Relaxed point defects in Ag2HgSnTeSe3 (P1)

Each is one defect in a periodic cell, named by the atoms that it adds and removes. Nearby atoms may have rearranged, and its site needn't be the most stable one. Unless it was free, the lattice is the bulk crystal's, which may come from another functional.

One Se vacancy (Ag12Hg6Se17Sn6Te6, charge -2), relaxed in r2SCAN+rVV10:
47
Lattice="-3.0594 -9.4413 -5.8814 3.0312 -9.5021 5.9901 -12.0947 -0.0201 -0.0428" pbc="T T T"
Ag -14.748 -9.362 -5.839
Se -10.861 -10.793 -4.484
Se -4.482 -10.899 -4.441
Te -7.741 -7.65 -4.264
Te -13.376 -7.875 -4.033
Ag -3.32 -12.642 -2.917
Ag -3.219 -6.216 -2.883
Ag -9.523 -12.208 -2.8
Hg -6.073 -9.387 -2.844
Ag -9.64 -6.2 -2.471
Hg -12.901 -11.58 -2.091
Se -10.689 -8.478 -1.813
Se -10.313 -14.538 -1.615
Se -7.642 -4.679 -1.583
Se -7.584 -11.112 -1.366
Se -1.559 -4.701 -1.408
Se -4.489 -14.315 -1.344
Se -4.544 -7.843 -1.316
Sn -2.487 -9.322 -0.454
Ag -11.771 -6.546 -0.46
Sn -9.041 -9.425 -0.109
Sn -8.924 -3.002 -0.126
Ag -11.583 -12.93 -0.032
Ag -6.037 -6.128 -0.022
Sn -2.893 -3.033 0.005
Ag -5.907 -0.098 0.001
Sn -8.974 -15.876 0.136
Sn -2.95 -15.754 0.111
Ag -5.851 -12.557 0.122
Se -7.613 -7.868 1.341
Te -10.664 -4.704 1.26
Se -1.416 -14.161 1.393
Te -4.374 -10.622 1.367
Se -1.37 -7.683 1.367
Se -7.499 -14.221 1.47
Te -10.778 -10.858 1.538
Te -4.643 -4.429 1.635
Hg -3.17 -12.62 2.753
Hg -3.106 -6.407 2.836
Hg -9.186 -12.703 2.86
Hg -9.261 -6.412 2.925
Ag -6.203 -9.302 3.033
Ag -0.354 -9.154 3.248
Se -7.517 -11.144 4.394
Se -1.442 -11.199 4.477
Se -4.482 -7.962 4.528
Se 1.555 -7.975 4.668

One Se vacancy (Ag12Hg6Se17Sn6Te6, charge -1, atomic moments summing to 0.7 μB), loosely relaxed in r2SCAN+rVV10:
47
Lattice="-3.0594 -9.4413 -5.8814 3.0312 -9.5021 5.9901 -12.0947 -0.0201 -0.0428" pbc="T T T"
Ag -8.975 -9.524 -5.854
Se -4.471 -10.896 -4.489
Se -10.902 -10.792 -4.41
Te -7.745 -7.613 -4.252
Te -13.417 -7.83 -4.066
Ag -3.327 -12.586 -2.892
Ag -9.407 -12.194 -2.875
Hg -6.137 -9.445 -2.934
Ag -3.244 -6.169 -2.877
Ag -9.651 -6.152 -2.432
Hg -12.977 -11.289 -2.119
Se -10.693 -8.438 -1.788
Se -10.335 -14.477 -1.627
Se -7.612 -4.703 -1.521
Se -4.467 -14.353 -1.396
Se -7.551 -11.122 -1.355
Se -4.49 -7.938 -1.411
Se -1.542 -4.708 -1.409
Ag -11.727 -6.481 -0.416
Sn -2.64 -9.44 -0.282
Ag -11.623 -12.84 -0.118
Sn -9.036 -9.431 -0.125
Ag -5.942 -6.209 -0.083
Sn -8.92 -3.019 -0.085
Sn -2.883 -3.039 -0.013
Ag -11.681 -18.858 0.105
Sn -8.988 -15.836 0.114
Sn -2.916 -15.754 0.099
Ag -5.814 -12.626 0.069
Se -7.575 -7.877 1.305
Se -1.386 -7.748 1.321
Se -1.391 -14.126 1.356
Te -10.633 -4.672 1.359
Se -7.484 -14.227 1.461
Te -10.774 -10.859 1.52
Te -4.493 -10.7 1.502
Te -4.618 -4.483 1.607
Hg -9.199 -12.726 2.826
Hg -3.117 -12.665 2.817
Hg -3.111 -6.463 2.841
Hg -9.197 -6.443 2.927
Ag -6.326 -9.265 3.132
Ag -0.338 -9.159 3.234
Se -7.524 -11.204 4.407
Se -1.46 -11.176 4.504
Se -4.503 -7.975 4.532
Se 1.572 -7.985 4.653

One Te vacancy (Ag12Hg6Se18Sn6Te5, charge -2), relaxed in r2SCAN+rVV10:
47
Lattice="-3.0594 -9.4413 -5.8814 3.0312 -9.5021 5.9901 -12.0947 -0.0201 -0.0428" pbc="T T T"
Ag -8.971 -9.598 -5.805
Se -4.483 -11.262 -4.397
Se -10.933 -10.726 -4.418
Te -7.643 -7.683 -4.226
Hg -13.943 -8.66 -3.83
Hg -6.189 -9.716 -3.071
Ag -9.501 -12.138 -2.838
Ag -3.28 -6.326 -2.652
Ag -9.53 -6.142 -2.451
Ag -3.066 -12.497 -2.42
Se -10.574 -8.398 -1.746
Se -4.385 -14.508 -1.453
Se -10.267 -14.286 -1.46
Se -1.314 -10.854 -1.536
Se -1.438 -4.843 -1.536
Se -4.535 -8.18 -1.382
Se -7.537 -4.741 -1.404
Se -7.565 -11.185 -1.291
Ag -11.639 -6.495 -0.35
Ag -11.905 -12.622 -0.249
Sn -2.883 -3.272 -0.072
Ag -5.696 -12.736 -0.026
Sn -2.788 -9.507 0
Sn -9 -9.442 -0.041
Ag -5.867 -6.373 -0.014
Sn -8.902 -3.037 -0.017
Sn -2.848 -15.836 0.105
Sn -9.195 -15.972 0.385
Se -7.326 -14.32 1.409
Se -1.245 -14.317 1.436
Se -7.541 -7.921 1.413
Se -1.388 -7.824 1.364
Te -10.669 -4.636 1.435
Te -10.669 -10.932 1.604
Te -4.647 -4.538 1.635
Te -4.497 -10.921 1.654
Hg -8.962 -12.796 2.693
Hg -2.934 -12.843 2.898
Hg -3.224 -6.592 2.898
Hg -8.929 -6.146 2.961
Ag -6.221 -9.249 3.24
Ag -0.24 -9.243 3.248
Se -7.458 -11.242 4.411
Se -1.391 -11.237 4.544
Se 1.666 -7.903 4.523
Se -4.5 -7.978 4.68
Ag -9.156 -9.796 5.748

One Te vacancy (Ag12Hg6Se18Sn6Te5, charge -1, atomic moments summing to 0.7 μB), relaxed in r2SCAN+rVV10:
47
Lattice="-3.0594 -9.4413 -5.8814 3.0312 -9.5021 5.9901 -12.0947 -0.0201 -0.0428" pbc="T T T"
Ag -8.988 -9.628 -5.73
Se -10.948 -10.768 -4.385
Se -4.462 -11.252 -4.35
Te -7.65 -7.672 -4.216
Hg -13.669 -8.552 -3.843
Hg -6.213 -9.718 -3.075
Ag -9.487 -12.157 -2.795
Ag -3.242 -6.264 -2.744
Ag -3.026 -12.514 -2.387
Ag -9.521 -6.148 -2.422
Se -10.575 -8.392 -1.741
Se -1.343 -10.74 -1.635
Se -10.311 -14.342 -1.455
Se -4.484 -8.131 -1.489
Se -1.444 -4.84 -1.479
Se -4.392 -14.491 -1.44
Se -7.533 -4.74 -1.409
Se -7.555 -11.194 -1.283
Ag -11.945 -12.566 -0.38
Ag -11.661 -6.53 -0.306
Ag -5.811 -6.373 -0.065
Ag -0.064 -0.268 -0.106
Ag -5.774 -12.805 0.016
Sn -2.825 -9.464 -0.022
Sn -8.991 -9.443 -0.047
Sn -2.881 -3.24 -0.041
Sn -8.915 -3.064 -0.013
Sn -2.85 -15.843 0.106
Sn -9.183 -15.981 0.315
Se -1.253 -14.263 1.377
Se -7.494 -7.928 1.377
Se -1.424 -7.83 1.396
Se -7.436 -14.357 1.463
Te -10.704 -10.944 1.539
Te -10.671 -4.662 1.456
Te -4.506 -10.957 1.611
Te -4.661 -4.54 1.638
Hg -9.046 -12.767 2.769
Hg -2.914 -12.83 2.923
Hg -3.234 -6.556 2.925
Hg -8.952 -6.247 2.927
Ag -6.2 -9.289 3.2
Ag -0.209 -9.266 3.226
Se -7.468 -11.231 4.431
Se -1.391 -11.214 4.569
Se 1.675 -7.939 4.553
Se -4.512 -8.007 4.692

One Ag vacancy (Ag11Hg6Se18Sn6Te6, charge -1), loosely relaxed in r2SCAN+rVV10:
47
Lattice="-3.0594 -9.4413 -5.8814 3.0312 -9.5021 5.9901 -12.0947 -0.0201 -0.0428" pbc="T T T"
Se -10.597 -11.013 -4.51
Se -4.457 -11.001 -4.528
Te -7.696 -7.666 -4.358
Te -13.847 -7.477 -4.147
Hg -12.424 -9.592 -3.224
Hg -6.069 -9.455 -2.992
Ag -9.384 -12.401 -2.663
Ag -9.45 -6.108 -2.653
Ag -3.378 -12.419 -2.632
Se -4.193 -8.006 -1.65
Se -10.578 -8.17 -1.559
Se -4.481 -14.46 -1.459
Se -10.525 -14.407 -1.465
Se -1.728 -4.885 -1.531
Se -7.518 -11.067 -1.403
Se -7.53 -4.787 -1.438
Se -1.497 -11.142 -1.328
Ag -11.94 -6.3 -0.294
Ag -5.668 -6.405 -0.242
Ag -5.758 -12.63 -0.098
Sn -8.94 -3.167 -0.061
Ag -11.975 -12.797 0.038
Sn -2.921 -9.472 0.001
Sn -8.966 -9.448 -0.034
Sn -2.849 -3.15 -0.035
Ag -11.763 -18.85 0.05
Sn -9.02 -15.778 0.117
Sn -2.865 -15.764 0.057
Se -7.421 -7.902 1.31
Se -7.471 -14.187 1.405
Se -1.432 -7.9 1.391
Te -10.721 -4.599 1.506
Se -1.324 -14.468 1.615
Te -10.67 -10.892 1.597
Te -4.643 -4.555 1.558
Te -4.628 -10.863 1.689
Hg -3.018 -12.84 2.757
Hg -9.114 -6.451 2.791
Hg -3.189 -6.514 2.849
Hg -9.248 -12.881 2.927
Ag -6.479 -9.303 3.3
Ag -0.318 -9.297 3.294
Se -7.562 -11.312 4.506
Se -1.444 -11.312 4.475
Se 1.577 -7.974 4.538
Se -4.591 -7.996 4.586
Ag -2.784 -9.561 5.851

One Hg vacancy (Ag12Hg5Se18Sn6Te6, charge -2), relaxed in r2SCAN+rVV10:
47
Lattice="-3.0594 -9.4413 -5.8814 3.0312 -9.5021 5.9901 -12.0947 -0.0201 -0.0428" pbc="T T T"
Ag -14.782 -9.381 -5.871
Ag -9.045 -9.556 -5.807
Se -4.451 -11.033 -4.483
Se -10.831 -10.855 -4.382
Te -7.707 -7.657 -4.266
Te -13.256 -7.987 -4.097
Hg -6.162 -9.604 -3.033
Ag -3.139 -6.388 -3.034
Ag -9.571 -12.291 -2.654
Ag -3.296 -12.413 -2.476
Ag -9.6 -6.171 -2.524
Se -1.456 -10.788 -1.667
Se -10.639 -8.378 -1.695
Se -4.49 -14.491 -1.493
Se -7.605 -4.779 -1.465
Se -10.567 -14.396 -1.441
Se -4.535 -8.02 -1.439
Se -1.601 -4.817 -1.428
Se -7.579 -11.133 -1.333
Ag -12.005 -12.448 -0.316
Ag -11.689 -6.421 -0.343
Ag -5.706 -12.65 -0.076
Sn -2.884 -9.463 -0.085
Sn -8.997 -9.407 -0.047
Ag -5.863 -6.254 -0.023
Sn -8.883 -3.09 0.011
Sn -2.901 -3.102 -0.034
Sn -9.056 -15.782 0.125
Sn -2.923 -15.783 0.075
Se -1.412 -7.855 1.314
Se -7.443 -14.226 1.411
Se -1.362 -14.199 1.361
Se -7.507 -7.898 1.406
Te -10.718 -4.596 1.488
Te -10.672 -10.907 1.584
Te -4.59 -10.826 1.65
Te -4.65 -4.447 1.655
Hg -3.226 -6.561 2.734
Hg -9.159 -12.839 2.87
Hg -3.056 -12.809 2.852
Hg -9.213 -6.446 2.874
Ag -0.304 -9.26 3.22
Ag -6.443 -9.312 3.333
Se -7.544 -11.32 4.516
Se -1.483 -11.215 4.513
Se 1.565 -8.014 4.628
Se -4.562 -7.945 4.558

One Sn vacancy (Ag12Hg6Se18Sn5Te6, charge -4), loosely relaxed in r2SCAN+rVV10:
47
Lattice="-3.0594 -9.4413 -5.8814 3.0312 -9.5021 5.9901 -12.0947 -0.0201 -0.0428" pbc="T T T"
Te -13.24 -7.496 -4.598
Se -4.483 -10.969 -4.542
Se -10.689 -11 -4.38
Te -7.717 -7.65 -4.319
Hg -6.271 -9.633 -3.068
Hg -12.92 -9.609 -3.045
Ag -3.128 -6.457 -2.993
Ag -3.327 -12.486 -2.738
Ag -9.583 -6.022 -2.655
Ag -9.702 -12.498 -2.511
Se -10.504 -8.287 -1.684
Se -1.558 -4.712 -1.595
Se -4.508 -14.458 -1.516
Se -4.553 -8.067 -1.45
Se -7.578 -4.769 -1.408
Se -7.614 -11.142 -1.336
Se -10.161 -14.628 -1.172
Se -1.556 -11.275 -1.182
Ag -11.81 -6.357 -0.518
Ag -11.506 -12.706 -0.143
Sn -2.944 -15.745 0.028
Sn -2.996 -9.473 0.027
Sn -8.942 -9.379 0.01
Sn -2.866 -3.194 -0.038
Sn -8.95 -3.086 -0.018
Ag -11.884 -18.708 0.105
Ag -5.92 -12.866 0.109
Ag -5.831 -6.282 0.063
Se -1.425 -7.845 1.235
Se -7.591 -14.442 1.255
Se -1.383 -14.227 1.4
Te -10.715 -4.701 1.408
Se -7.552 -7.834 1.474
Te -4.713 -10.916 1.642
Te -10.608 -10.847 1.682
Te -4.549 -4.497 1.731
Hg -8.801 -12.762 2.664
Hg -3.066 -12.794 2.857
Hg -3.302 -6.835 2.895
Hg -8.944 -5.926 3.121
Ag -0.383 -9.218 3.228
Ag -6.326 -9.198 3.374
Se -1.442 -11.265 4.513
Se 1.519 -7.867 4.476
Se -7.558 -11.2 4.564
Se -4.612 -7.883 4.764
Ag -2.951 -9.547 5.786

One Sn vacancy (Ag12Hg6Se18Sn5Te6, charge -3, atomic moments summing to 0.7 μB), relaxed in r2SCAN+rVV10:
47
Lattice="-3.0594 -9.4413 -5.8814 3.0312 -9.5021 5.9901 -12.0947 -0.0201 -0.0428" pbc="T T T"
Se -4.475 -10.993 -4.524
Se -10.656 -11.025 -4.4
Te -7.687 -7.612 -4.281
Hg -12.688 -9.518 -3.176
Hg -6.272 -9.65 -3.082
Ag -3.158 -6.25 -2.898
Ag -3.287 -12.47 -2.688
Ag -9.567 -5.986 -2.636
Ag -9.683 -12.489 -2.498
Se -10.509 -8.226 -1.644
Se -4.507 -14.446 -1.51
Se -4.468 -8.074 -1.548
Se -1.487 -4.697 -1.54
Se -7.57 -4.764 -1.398
Se -7.605 -11.152 -1.342
Se -1.496 -11.137 -1.284
Se -10.153 -14.63 -1.201
Ag -11.905 -6.45 -0.345
Ag -11.59 -12.727 -0.209
Sn -2.924 -15.759 0.014
Sn -8.96 -9.411 0.004
Sn -2.955 -9.438 0.017
Ag -5.782 -6.351 -0.013
Sn -2.864 -3.2 -0.022
Sn -8.977 -3.104 -0.022
Ag -11.872 -18.797 0.066
Ag -6.016 -12.947 0.119
Te -10.362 -16.923 1.335
Se -7.668 -14.537 1.263
Se -1.385 -14.183 1.364
Se -7.544 -7.837 1.414
Se -1.572 -7.797 1.395
Te -10.723 -4.697 1.441
Te -4.683 -10.979 1.553
Te -10.629 -10.901 1.648
Te -4.62 -4.506 1.695
Hg -8.782 -12.768 2.658
Hg -3.045 -12.773 2.914
Hg -3.485 -6.676 3.112
Hg -8.92 -5.972 3.097
Ag -6.26 -9.257 3.202
Ag -0.326 -9.241 3.186
Se -7.53 -11.203 4.513
Se -1.422 -11.245 4.532
Se 1.54 -7.881 4.469
Se -4.703 -8.048 4.848
Ag -2.876 -9.54 5.89

One interstitial Se atom (Ag12Hg6Se19Sn6Te6, charge -2), loosely relaxed in r2SCAN+rVV10:
49
Lattice="-3.0594 -9.4413 -5.8814 3.0312 -9.5021 5.9901 -12.0947 -0.0201 -0.0428" pbc="T T T"
Se -4.577 -10.936 -4.66
Se -10.584 -10.924 -4.647
Te -7.817 -7.565 -4.451
Te -13.859 -7.592 -4.212
Hg -12.578 -9.783 -3.155
Hg -6.19 -9.324 -3.11
Ag -9.49 -12.481 -2.875
Ag -3.492 -12.461 -2.894
Ag -3.895 -6.222 -2.588
Ag -9.571 -6.048 -2.65
Se -10.43 -8.37 -1.831
Se -7.615 -11.136 -1.587
Se -10.551 -14.471 -1.513
Se -1.448 -11.526 -1.529
Se -4.41 -8.446 -1.462
Se -1.687 -4.828 -1.522
Se -7.607 -4.892 -1.336
Se -4.515 -14.067 -1.129
Ag -11.701 -6.444 -0.676
Ag -5.657 -6.519 -0.302
Sn -8.859 -9.455 -0.133
Ag -11.675 -12.682 -0.002
Sn -2.947 -3.181 -0.012
Sn -8.989 -3.121 -0.039
Sn -9.051 -15.809 0.079
Sn -2.896 -15.602 0.148
Se -2.024 -7.772 0.104
Ag -6.069 -12.369 0.155
Sn -1.791 -10.292 0.862
Se -7.546 -7.747 1.269
Te -10.841 -4.695 1.305
Se -7.626 -14.149 1.43
Te -4.63 -10.535 1.509
Se -1.577 -13.991 1.608
Te -10.628 -10.663 1.612
Te -4.647 -4.718 1.556
Se -0.9 -7.2 2.154
Hg -9.355 -6.438 2.832
Hg -9.395 -12.757 2.885
Hg -3.814 -12.701 2.853
Ag -6.519 -9.193 3.176
Hg -3.086 -6.207 3.292
Ag -0.533 -9.306 3.613
Se -7.485 -11.322 4.341
Se -1.544 -11.507 4.411
Se -4.618 -7.99 4.556
Se 1.548 -7.9 4.715
Ag -2.643 -9.538 5.689
Ag -8.627 -9.537 5.835

One interstitial Se atom (Ag12Hg6Se19Sn6Te6, charge -1, atomic moments summing to 0.7 μB), loosely relaxed in r2SCAN+rVV10:
49
Lattice="-3.0594 -9.4413 -5.8814 3.0312 -9.5021 5.9901 -12.0947 -0.0201 -0.0428" pbc="T T T"
Se -10.566 -10.939 -4.643
Se -4.584 -10.922 -4.65
Te -7.816 -7.613 -4.443
Te -13.856 -7.597 -4.212
Hg -12.526 -9.771 -3.181
Hg -6.225 -9.362 -3.048
Ag -3.559 -12.497 -2.901
Ag -9.466 -12.472 -2.843
Ag -9.542 -6.05 -2.712
Ag -3.867 -6.268 -2.56
Se -10.461 -8.33 -1.806
Se -1.472 -11.537 -1.559
Se -10.569 -14.435 -1.493
Se -7.613 -11.153 -1.492
Se -4.374 -8.515 -1.454
Se -1.682 -4.802 -1.544
Se -7.61 -4.937 -1.314
Se -4.533 -14.104 -1.122
Ag -11.642 -6.319 -0.694
Ag -5.612 -6.593 -0.271
Sn -8.916 -9.454 -0.111
Sn -8.966 -3.128 -0.052
Sn -2.934 -3.153 -0.033
Sn -9.059 -15.759 0.102
Sn -2.91 -15.666 0.127
Ag -11.774 -12.722 0.056
Se -1.987 -7.694 0.07
Ag -5.927 -12.317 0.191
Sn -1.913 -10.213 0.656
Se -7.529 -7.794 1.28
Se -7.603 -14.096 1.417
Te -10.796 -4.66 1.353
Te -4.665 -4.684 1.509
Se -1.578 -14.072 1.609
Te -10.713 -10.679 1.617
Te -4.553 -10.532 1.682
Se -0.919 -7.163 2.156
Hg -9.313 -6.452 2.85
Hg -3.722 -12.814 2.859
Hg -9.37 -12.739 2.866
Hg -3.142 -6.184 3.241
Ag -6.557 -9.135 3.273
Ag -0.605 -9.334 3.459
Se -7.471 -11.311 4.338
Se -1.551 -11.5 4.375
Se -4.619 -7.941 4.587
Se 1.519 -7.942 4.667
Ag -2.649 -9.536 5.655
Ag -8.646 -9.52 5.822

One interstitial Ag atom (Ag13Hg6Se18Sn6Te6, charge +1), relaxed in r2SCAN+rVV10:
49
Lattice="-3.0594 -9.4413 -5.8814 3.0312 -9.5021 5.9901 -12.0947 -0.0201 -0.0428" pbc="T T T"
Se -10.392 -11.061 -4.617
Se -4.434 -10.949 -4.556
Te -13.767 -7.574 -4.312
Te -7.733 -7.611 -4.262
Hg -12.1 -9.511 -3.467
Hg -6.341 -9.723 -3.22
Ag -3.523 -12.35 -2.562
Ag -9.656 -6.103 -2.586
Ag -9.619 -12.393 -2.503
Ag -3.483 -6.133 -2.353
Se -10.623 -14.515 -1.519
Se -4.471 -14.543 -1.463
Se -1.482 -10.93 -1.475
Se -10.584 -8.222 -1.485
Se -4.617 -8.233 -1.473
Se -7.585 -11.183 -1.38
Se -7.624 -4.932 -1.363
Se -1.471 -4.817 -1.391
Ag -11.803 -12.587 -0.202
Ag -11.659 -6.264 -0.158
Ag -5.718 -12.618 -0.095
Ag -5.635 -6.276 -0.099
Sn -8.966 -15.722 0.01
Sn -8.901 -9.472 0.001
Sn -2.866 -9.344 0.018
Sn -8.928 -3.174 -0.022
Sn -2.821 -3.138 -0.014
Sn -2.856 -15.89 0.061
Ag -2.92 -12.603 0.179
Se -7.46 -14.177 1.397
Se -7.416 -7.898 1.377
Se -1.416 -7.741 1.383
Se -1.331 -14.335 1.47
Te -10.728 -10.803 1.606
Te -4.651 -4.406 1.643
Te -4.579 -10.782 1.728
Te -10.674 -4.482 1.681
Hg -9.324 -12.848 2.707
Hg -9.284 -6.603 2.712
Hg -3.331 -6.525 2.744
Hg -3.18 -12.884 3.063
Ag -0.489 -9.226 3.289
Ag -6.607 -9.253 3.458
Se -7.509 -11.45 4.408
Se -1.393 -11.358 4.424
Se 1.539 -8.108 4.538
Se -4.555 -8.019 4.556
Ag -8.6 -9.517 5.768
Ag -2.596 -9.472 5.767

One interstitial Hg atom (Ag12Hg7Se18Sn6Te6, charge +2), loosely relaxed in r2SCAN+rVV10:
49
Lattice="-3.0594 -9.4413 -5.8814 3.0312 -9.5021 5.9901 -12.0947 -0.0201 -0.0428" pbc="T T T"
Se -4.321 -11.142 -4.691
Se -10.508 -11.006 -4.579
Te -13.899 -7.738 -4.308
Te -7.687 -7.682 -4.339
Hg -5.778 -9.417 -3.509
Hg -12.397 -9.77 -3.263
Ag -3.417 -12.458 -2.636
Ag -3.677 -6.115 -2.624
Ag -9.729 -12.297 -2.392
Ag -9.359 -6.268 -2.428
Se -10.59 -14.56 -1.564
Se -4.515 -14.62 -1.596
Se -7.708 -10.746 -1.649
Se -10.783 -8.165 -1.512
Se -4.62 -8.157 -1.385
Se -1.677 -4.95 -1.359
Se -7.481 -4.846 -1.433
Se -1.58 -11.145 -1.309
Ag -11.691 -12.66 -0.183
Ag -11.82 -6.254 -0.107
Sn -8.87 -3.167 -0.096
Sn -9.12 -15.937 -0.004
Sn -2.899 -15.85 -0.036
Ag -4.28 -12.689 0.015
Hg -7.14 -12.593 -0.033
Sn -2.874 -9.389 0.037
Sn -9.087 -9.309 0.014
Ag -5.691 -6.222 -0.012
Sn -2.972 -3.2 -0.016
Se -1.436 -14.219 1.321
Se -7.522 -7.82 1.361
Se -1.484 -7.784 1.457
Se -7.68 -14.452 1.602
Te -10.771 -10.813 1.616
Te -10.649 -4.481 1.579
Te -4.666 -10.684 1.74
Te -4.752 -4.359 1.77
Hg -3.511 -6.61 2.668
Hg -3.207 -12.85 2.761
Hg -9.43 -6.603 2.766
Hg -9.55 -12.853 2.931
Ag -0.571 -9.264 3.385
Ag -6.745 -9.201 3.41
Se -7.445 -11.527 4.251
Se -1.501 -11.427 4.399
Se -4.606 -8.123 4.534
Se 1.518 -8.154 4.558
Ag -8.57 -9.648 5.663
Ag -2.654 -9.55 5.764

One interstitial Sn atom (Ag12Hg6Se18Sn7Te6, charge +4), relaxed in r2SCAN+rVV10:
49
Lattice="-3.0594 -9.4413 -5.8814 3.0312 -9.5021 5.9901 -12.0947 -0.0201 -0.0428" pbc="T T T"
Se -10.414 -11.116 -4.676
Se -4.365 -10.888 -4.664
Te -13.853 -7.608 -4.382
Te -7.805 -7.682 -4.269
Hg -11.882 -9.304 -3.645
Hg -6.312 -9.776 -3.333
Ag -3.259 -12.194 -2.777
Ag -9.806 -6.287 -2.647
Ag -9.66 -12.344 -2.499
Ag -3.485 -6.15 -2.366
Hg -5.978 -3.428 -1.975
Se -10.542 -14.607 -1.697
Se -7.569 -11.179 -1.457
Se -4.831 -8.113 -1.492
Se -1.453 -4.867 -1.469
Se -10.693 -8.302 -1.384
Se -7.815 -5.001 -1.39
Se -4.352 -14.297 -1.266
Se -1.574 -10.872 -1.171
Ag -11.655 -6.223 -0.183
Ag -11.407 -12.789 -0.121
Sn -9.002 -15.773 -0.043
Sn -8.829 -9.492 -0.029
Ag -5.772 -6.158 -0.022
Sn -9.066 -3.199 -0.002
Sn -2.697 -3.172 -0.044
Sn -2.884 -16.071 0.065
Sn -3.101 -9.098 0.064
Ag -6.062 -12.563 0.164
Sn -2.943 -12.611 0.204
Se -1.357 -14.325 1.326
Se -1.595 -7.497 1.327
Se -7.562 -14.259 1.443
Se -7.353 -7.956 1.396
Te -10.733 -10.764 1.527
Te -4.662 -4.245 1.602
Te -4.465 -10.909 1.824
Te -10.657 -4.606 1.752
Hg -9.406 -12.806 2.682
Hg -9.272 -6.775 2.726
Hg -3.59 -6.423 2.755
Ag -0.452 -8.985 3.004
Ag -6.457 -9.295 3.446
Se -7.483 -11.487 4.284
Se -1.108 -11.258 4.271
Se 1.509 -8.24 4.534
Se -4.459 -8.041 4.573
Ag -8.488 -9.597 5.697
Ag -2.538 -9.623 5.761

One interstitial Sn atom (Ag12Hg6Se18Sn7Te6, charge +2), relaxed in r2SCAN+rVV10:
49
Lattice="-3.0594 -9.4413 -5.8814 3.0312 -9.5021 5.9901 -12.0947 -0.0201 -0.0428" pbc="T T T"
Se -10.45 -10.969 -4.605
Se -4.469 -10.863 -4.487
Te -13.763 -7.646 -4.368
Te -7.812 -7.576 -4.151
Hg -12.378 -9.727 -3.299
Hg -6.407 -9.664 -3.111
Ag -3.389 -6.1 -2.714
Ag -3.504 -12.356 -2.62
Ag -9.535 -12.323 -2.597
Ag -9.769 -6.101 -2.51
Se -10.428 -14.545 -1.612
Se -10.574 -8.358 -1.595
Se -4.443 -8.214 -1.477
Se -1.438 -11.24 -1.439
Se -7.645 -4.918 -1.414
Se -4.409 -14.39 -1.31
Se -7.54 -11.207 -1.286
Se -1.519 -4.861 -1.295
Ag -5.297 -5.778 -0.618
Ag -11.603 -12.714 -0.214
Ag -11.603 -6.417 -0.225
Sn -9.055 -9.624 0.028
Sn -2.665 -9.528 -0.024
Sn -8.868 -3.135 -0.022
Sn -2.795 -3.048 -0.01
Sn -8.913 -15.751 0.077
Ag -5.707 -12.607 0.073
Sn -2.927 -15.839 0.236
Se -1.345 -7.791 1.336
Se -1.391 -14.137 1.372
Sn -5.238 -7.842 1.422
Se -7.492 -14.146 1.468
Te -10.766 -4.469 1.501
Se -7.933 -7.884 1.563
Te -10.842 -10.895 1.682
Te -4.459 -10.813 1.712
Te -4.527 -4.417 1.663
Hg -9.424 -12.919 2.809
Hg -3.096 -12.967 3.007
Hg -2.927 -6.335 2.987
Hg -9.649 -6.228 3.208
Ag -0.489 -9.148 3.364
Ag -6.747 -9.119 3.639
Se -7.442 -11.495 4.33
Se -1.416 -11.32 4.453
Se -4.521 -8.006 4.584
Se 1.485 -8.088 4.734
Ag -8.588 -9.692 5.823
Ag -2.564 -9.439 5.826

One interstitial Sn atom (Ag12Hg6Se18Sn7Te6, charge +3, atomic moments summing to 0.7 μB), loosely relaxed in r2SCAN+rVV10:
49
Lattice="-3.0594 -9.4413 -5.8814 3.0312 -9.5021 5.9901 -12.0947 -0.0201 -0.0428" pbc="T T T"
Se -10.42 -11.093 -4.633
Se -4.375 -10.93 -4.617
Te -13.828 -7.59 -4.37
Te -7.794 -7.683 -4.27
Hg -11.984 -9.375 -3.537
Hg -6.306 -9.76 -3.297
Ag -3.424 -12.293 -2.651
Ag -9.726 -6.174 -2.664
Ag -9.648 -12.324 -2.46
Ag -3.472 -6.162 -2.351
Se -10.509 -14.618 -1.716
Se -4.812 -8.13 -1.454
Se -4.453 -14.475 -1.382
Se -7.533 -11.187 -1.412
Se -1.544 -10.793 -1.36
Se -10.598 -8.237 -1.438
Se -7.741 -4.971 -1.354
Se -1.447 -4.864 -1.429
Ag -11.502 -12.8 -0.194
Ag -11.606 -6.226 -0.175
Sn -2.898 -16.065 0.05
Sn -8.976 -15.752 -0.025
Sn -8.835 -9.486 -0.024
Sn -3.024 -9.151 0.022
Ag -5.741 -6.181 0.001
Sn -9.019 -3.202 0.022
Sn -2.745 -3.191 -0.005
Ag -5.867 -12.617 0.061
Sn -2.894 -12.634 0.18
Se -1.552 -7.53 1.304
Se -1.318 -14.453 1.378
Se -7.539 -14.19 1.416
Se -7.42 -7.923 1.423
Te -10.759 -10.812 1.474
Te -4.67 -4.282 1.635
Te -4.54 -10.815 1.83
Te -10.68 -4.538 1.755
Hg -9.425 -12.818 2.705
Hg -9.356 -6.726 2.729
Hg -3.51 -6.452 2.773
Ag -0.43 -9.035 3
Ag -6.531 -9.28 3.461
Hg -3.089 -12.727 3.768
Se -7.485 -11.5 4.33
Se -1.109 -11.232 4.309
Se 1.52 -8.248 4.541
Se -4.495 -8.049 4.571
Ag -8.494 -9.592 5.733
Ag -2.561 -9.591 5.754
